Relaxed structures: Fm-3m KCl(100) on P42/mnm SnO2(100)

3 cells of KCl(100) on 4 of SnO2(100), with [001] along [001]; the film is strained by +2.7% and +1.5% in the plane and −0.3% along its normal. The learned potential PET-MAD placed the film on the substrate, for up to three pairs of terminations. DFT then relaxed up to 6 Å on each side of the interface, with the rest of the substrate held and the rest of the film rigid, and the same atoms of each slab alone.

The interface (18 Cl, 18 K, 64 O and 32 Sn atoms), relaxed in r2SCAN+rVV10:
132
Lattice="-6.4097 0 0 -3.2048 -9.5039 0 0 0 50.4" pbc="T T F"
O -6.411 -7.779 6.756
O -3.206 -7.779 6.756
O -6.411 -3.027 6.756
O -3.206 -3.027 6.756
Sn -8.013 -7.183 7.79
Sn -4.808 -7.183 7.79
Sn -4.808 -2.431 7.79
Sn -1.603 -2.431 7.79
O -6.41 -6.079 8.649
O -3.205 -6.079 8.649
O -6.41 -1.327 8.649
O -3.205 -1.327 8.649
O -8.013 -8.531 9.307
O -4.809 -8.531 9.307
O -4.809 -3.779 9.307
O -1.604 -3.779 9.307
Sn -6.411 -9.499 10.192
Sn -3.206 -9.499 10.192
Sn -6.411 -4.747 10.192
Sn -3.206 -4.747 10.192
O -8.013 -5.681 11.099
O -4.809 -5.681 11.099
O -4.809 -0.93 11.099
O -1.604 -0.93 11.099
O -6.41 -8.053 11.651
O -3.205 -8.053 11.651
O -6.41 -3.301 11.651
O -3.205 -3.301 11.651
Sn -8.012 -7.128 12.564
Sn -4.807 -7.128 12.564
Sn -4.807 -2.376 12.564
Sn -1.602 -2.376 12.564
O -6.41 -6.204 13.487
O -3.205 -6.204 13.487
O -6.41 -1.452 13.487
O -3.205 -1.452 13.487
O -8.012 -8.58 14.016
O -4.807 -8.58 14.016
O -4.807 -3.828 14.016
O -1.602 -3.828 14.016
Sn -6.41 -4.752 14.94
Sn -3.205 -4.752 14.94
Sn -3.205 0 14.94
Sn 0 0 14.94
O -8.012 -5.676 15.863
O -4.807 -5.676 15.863
O -4.807 -0.923 15.863
O -1.602 -0.923 15.863
O -6.41 -8.052 16.392
O -3.205 -8.052 16.392
O -6.41 -3.3 16.392
O -3.205 -3.3 16.392
Sn -8.012 -7.128 17.316
Sn -4.807 -7.128 17.316
Sn -4.807 -2.376 17.316
Sn -1.602 -2.376 17.316
O -6.41 -6.204 18.239
O -3.205 -6.204 18.239
O -6.41 -1.452 18.239
O -3.205 -1.452 18.239
O -8.012 -8.58 18.768
O -4.807 -8.58 18.768
O -4.807 -3.828 18.768
O -1.602 -3.828 18.768
Sn -6.41 -4.752 19.692
Sn -3.205 -4.752 19.692
Sn -3.205 0 19.692
Sn 0 0 19.692
O -8.008 -5.689 20.618
O -4.81 -5.689 20.618
O -4.808 -0.923 20.585
O -1.601 -0.923 20.585
O -6.409 -3.294 21.128
O -3.205 -3.311 21.149
O -6.409 -8.074 21.175
O -3.204 -8.074 21.177
Sn -4.826 -2.353 22.041
Sn -1.582 -2.353 22.04
Sn -8.007 -7.144 22.083
Sn -4.811 -7.144 22.083
O -6.409 -1.359 22.946
O -3.204 -1.408 22.868
O -6.409 -6.163 22.99
O -3.204 -6.182 22.964
O -4.824 -3.709 23.553
O -1.583 -3.709 23.553
O -7.987 -8.461 23.653
O -4.831 -8.46 23.653
Sn -3.203 -4.755 24.374
Sn -3.204 -0.162 24.415
Sn -6.407 -4.793 24.476
Sn -3.204 -9.5 24.562
O -4.786 -0.873 25.402
O -1.622 -0.866 25.407
O -8.05 -5.307 25.516
O -4.765 -5.309 25.515
Cl -3.193 -8.09 26.767
K -6.389 -1.986 27.721
K -6.385 -8.281 27.855
K -3.189 -5.059 27.927
Cl -3.188 -1.953 28.141
Cl -6.396 -5.139 28.224
Cl -6.381 -8.285 31.016
K -3.176 -8.289 31.145
Cl -3.18 -5.193 31.11
K -3.178 -1.99 31.106
Cl -6.383 -1.869 31.05
K -6.384 -5.063 31.152
K -6.382 -8.283 34.205
Cl -3.177 -8.283 34.205
Cl -6.382 -5.115 34.205
K -3.177 -5.115 34.205
K -6.382 -1.947 34.205
Cl -3.177 -1.947 34.205
Cl -6.382 -8.283 37.315
K -3.177 -8.283 37.315
K -6.382 -5.115 37.315
Cl -3.177 -5.115 37.315
Cl -6.382 -1.947 37.315
K -3.177 -1.947 37.315
K -6.369 -8.275 40.43
Cl -3.183 -8.285 40.428
Cl -6.387 -5.117 40.428
K -3.164 -5.107 40.43
K -6.369 -1.939 40.43
Cl -3.183 -1.949 40.428
Cl -6.38 -8.285 43.537
K -3.174 -8.283 43.517
K -6.379 -5.115 43.517
Cl -3.175 -5.117 43.537
Cl -6.38 -1.949 43.537
K -3.174 -1.947 43.517

The strained slab of Fm-3m KCl(100) alone (18 Cl and 18 K atoms), relaxed in r2SCAN+rVV10:
36
Lattice="-6.4097 0 0 -3.2048 -9.5039 0 0 0 28.8" pbc="T T F"
Cl -3.15 -8.28 6.625
Cl -6.351 -5.107 6.633
Cl -3.152 -1.939 6.635
K -6.352 -8.277 6.656
K -3.13 -5.111 6.657
K -6.356 -1.941 6.657
Cl -6.374 -8.293 9.734
K -3.168 -8.296 9.727
K -6.378 -5.127 9.73
Cl -3.17 -5.124 9.726
Cl -6.376 -1.955 9.732
K -3.169 -1.956 9.734
K -6.37 -8.284 12.842
Cl -3.165 -8.284 12.842
Cl -6.37 -5.116 12.842
K -3.165 -5.116 12.842
K -6.37 -1.948 12.842
Cl -3.165 -1.948 12.842
Cl -6.37 -8.284 15.953
K -3.165 -8.284 15.953
K -6.37 -5.116 15.953
Cl -3.165 -5.116 15.953
Cl -6.37 -1.948 15.953
K -3.165 -1.948 15.953
K -6.358 -8.276 19.068
Cl -3.171 -8.285 19.066
Cl -6.376 -5.117 19.066
K -3.153 -5.108 19.068
K -6.358 -1.94 19.068
Cl -3.171 -1.95 19.066
Cl -6.369 -8.286 22.175
K -3.163 -8.283 22.155
K -6.367 -5.115 22.155
Cl -3.164 -5.118 22.175
Cl -6.369 -1.95 22.175
K -3.163 -1.947 22.155
